Relaxed structures from a DFT study of the reaction O-HfBr3* + NH3 → O-HfBr2(NH2)* + HBr (co-reactant's ligand exchange; following O-H* + HfBr4 → O-HfBr3* + HBr; the grafted Hf is bonded to one O and one OH of the surface) on α-cristobalite SiO2(101) with 4.9 single silanols per nm²

They can include metastable forms and reference structures, such as a clean host or a free molecule. Learned potentials proposed many of the starting structures, and made any amorphous part.

A slab (Br2H17HfNO64Si32), relaxed in r2SCAN+rVV10 with the first 40 atoms held:
117
Lattice="12.8567 0 0 -2.0524 12.6918 0 0 0 27.5" pbc="T T F"
H 7.08 2.814 6
H 3.353 5.987 6
H -0.375 9.16 6
H 8.755 12.333 6
H 1.73 0.184 6.474
H 10.859 3.357 6.474
H 7.132 6.53 6.474
H 3.405 9.703 6.474
O 5.86 1.102 7.332
O 2.133 4.275 7.332
O 11.262 7.448 7.332
O 7.535 10.621 7.332
Si 6.589 2.542 7.355
Si 2.862 5.715 7.355
Si -0.866 8.888 7.355
Si 8.264 12.061 7.355
Si 2.254 0.295 7.843
O 9.267 0.518 7.773
Si 11.383 3.467 7.843
O 5.539 3.691 7.773
Si 7.656 6.64 7.843
O 1.812 6.864 7.773
Si 3.929 9.813 7.843
O 10.941 10.037 7.773
O 0 2.816 7.898
O 9.129 5.989 7.898
O 5.402 9.162 7.898
O 1.675 12.335 7.898
Si 5.232 0.017 8.345
O 2.383 1.84 8.29
Si 1.505 3.19 8.345
O 11.512 5.013 8.29
Si 10.634 6.363 8.345
O 7.785 8.186 8.29
Si 6.907 9.536 8.345
O 4.058 11.358 8.29
O 7.806 2.577 8.414
O 4.078 5.75 8.414
O 0.351 8.923 8.414
O 9.481 12.096 8.414
Si 1.644 8.062 8.843
Si 9.105 1.718 8.857
O 10.408 2.672 8.865
Si 5.378 4.897 8.859
O 6.684 5.845 8.862
O 2.951 9.015 8.867
Si 10.783 11.238 8.853
O -0.774 12.197 8.861
O 5.231 0.647 9.836
O 1.53 3.831 9.821
O 10.648 7.002 9.825
O 6.977 10.167 9.824
O 1.39 7.446 10.313
O 8.909 1.153 10.363
O 5.184 4.385 10.381
O 10.617 10.662 10.351
O 0.069 2.156 11.222
O 5.51 8.465 11.178
Si 4.574 0.406 11.289
Si 0.854 3.572 11.257
O 9.246 5.31 11.258
Si 10 6.746 11.277
Si 6.308 9.873 11.254
O 1.718 11.693 11.267
O -0.169 4.774 11.593
O 8.969 7.937 11.627
O 5.27 11.08 11.561
O 3.604 1.629 11.679
Si 1.905 7.643 11.828
Si 9.39 1.339 11.902
Si 5.654 4.589 11.921
Si 11.081 10.872 11.891
O 3.383 7.016 11.987
O 10.869 0.747 12.13
O 7.125 3.972 12.134
O 2.056 9.211 12.175
O -0.313 10.245 12.164
O 9.459 2.893 12.323
Si 4.882 7.503 12.327
O -1.653 12.44 12.259
O 5.766 0.362 12.393
Si 12.419 1.122 12.37
O 2.008 3.588 12.385
Si 8.676 4.304 12.402
O 5.752 6.142 12.378
O 11.173 6.778 12.388
O 7.424 9.88 12.417
Si 1.246 10.595 12.369
Si 5.042 12.204 12.69
O 8.358 0.494 12.839
Si 3.347 2.784 12.797
Si -0.386 5.89 12.75
O 0.899 6.875 12.833
Si 8.782 9.062 12.789
O 10.006 10.115 12.821
O 4.612 3.786 12.858
O 4.979 8.398 13.683
O -0.22 1.821 13.825
O 1.641 11.17 13.825
O 8.865 5.006 13.857
H 5.001 10.386 13.978
O 4.714 11.319 14.079
H 0.653 1.716 14.227
O 2.992 2.156 14.246
H 9.764 5.042 14.209
O -0.73 5.165 14.164
O 8.669 8.384 14.247
H -0.389 4.275 14.305
H 8.415 7.457 14.296
H 4.3 8.448 14.389
H 3.712 1.865 14.825
Hf 2.774 11.327 15.378
Br 5.678 0.979 15.898
N 3.661 9.536 15.879
H 4.628 9.489 16.188
H 3.126 8.922 16.483
Br 0.991 11.214 17.119
